Relaxed structures: P6/mmm LaCu2(10-11) on Im-3m Ta(110)

2 cells of LaCu2(10-11) on 6 of Ta(110), with [11-2-3] along [1-1-1]; the film is strained by +2.5% and −2.0% in the plane and −0.2% along its normal. The learned potential PET-MAD placed the film on the substrate, for up to three pairs of terminations. DFT then relaxed up to 6 Å on each side of the interface, with the rest of the substrate held and the rest of the film rigid, and the same atoms of each slab alone.

The interface (20 Cu, 10 La and 30 Ta atoms), relaxed in r2SCAN+rVV10:
60
Lattice="5.7054 0 0 -2.8527 8.0687 0 0 0 35.84" pbc="T T F"
Ta -0.95 2.687 6.721
Ta 1.902 2.687 6.721
Ta -1.901 5.377 6.721
Ta 0.951 5.377 6.721
Ta -2.852 8.066 6.721
Ta 0.001 8.066 6.721
Ta 0.951 1.344 8.926
Ta 3.804 1.344 8.926
Ta 0 4.034 8.926
Ta 2.853 4.034 8.926
Ta -0.951 6.723 8.926
Ta 1.902 6.723 8.926
Ta 0 0 11.29
Ta 2.853 0 11.29
Ta -0.951 2.69 11.29
Ta 1.902 2.69 11.29
Ta -1.902 5.379 11.29
Ta 0.951 5.379 11.29
Ta 0.929 1.341 13.637
Ta 3.788 1.349 13.593
Ta -0.004 4.032 13.605
Ta 2.843 4.037 13.592
Ta -0.959 6.731 13.626
Ta 1.908 6.744 13.619
Ta 2.843 0.061 15.835
Ta 0.912 5.429 15.839
Ta 4.738 2.649 15.883
Ta 1.915 2.761 15.873
Ta 3.73 5.329 15.886
Ta 2.861 8.044 16.043
Cu -0.756 6.462 17.844
Cu 0.543 2.023 17.972
Cu -0.972 4.001 18.244
La 3.363 1.112 18.696
La 1.904 5.033 18.667
Cu -2.406 7.869 18.819
Cu 3.408 3.38 20.7
Cu 1.882 7.371 20.765
La 0.394 2.166 21.097
La -1.044 6.19 21.093
Cu 3.224 1.038 21.672
Cu 1.801 5.028 21.659
Cu 1.529 0.302 23.335
Cu 0.103 4.337 23.335
La 2.909 3.175 23.782
La 1.482 7.21 23.782
Cu 0.008 2.014 24.228
Cu -1.418 6.048 24.228
Cu 4.113 1.364 26.032
Cu 2.687 5.399 26.032
La 1.196 0.172 26.349
La -0.23 4.206 26.349
Cu 2.589 3.081 26.962
Cu 1.162 7.115 26.962
Cu 0.805 2.331 28.566
Cu -0.621 6.365 28.566
La 3.59 1.19 29.042
La 2.163 5.224 29.042
Cu -0.784 4.019 29.203
Cu -2.211 8.054 29.203

The strained slab of P6/mmm LaCu2(10-11) alone (20 Cu and 10 La atoms), relaxed in r2SCAN+rVV10:
30
Lattice="5.7054 0 0 -2.8527 8.0687 0 0 0 24" pbc="T T F"
Cu 0.6 2.342 6.475
Cu -0.827 6.376 6.474
La 3.357 1.155 6.741
La 1.93 5.189 6.741
Cu 0.459 0.002 7.104
Cu -0.968 4.037 7.104
Cu 3.094 3.328 8.823
Cu 1.668 7.362 8.824
La 0.235 2.179 9.367
La -1.191 6.214 9.367
Cu 3.03 1.006 9.78
Cu 1.604 5.04 9.78
Cu 1.402 0.318 11.551
Cu -0.025 4.352 11.551
La 2.781 3.191 11.997
La 1.355 7.226 11.997
Cu -0.119 2.029 12.444
Cu -1.546 6.064 12.444
Cu 3.986 1.38 14.248
Cu 2.559 5.414 14.248
La 1.069 0.188 14.565
La -0.357 4.222 14.565
Cu 2.461 3.096 15.178
Cu 1.035 7.131 15.178
Cu 0.678 2.347 16.782
Cu -0.749 6.381 16.782
La 3.462 1.205 17.258
La 2.036 5.24 17.258
Cu 0.515 0.001 17.419
Cu -0.912 4.035 17.419
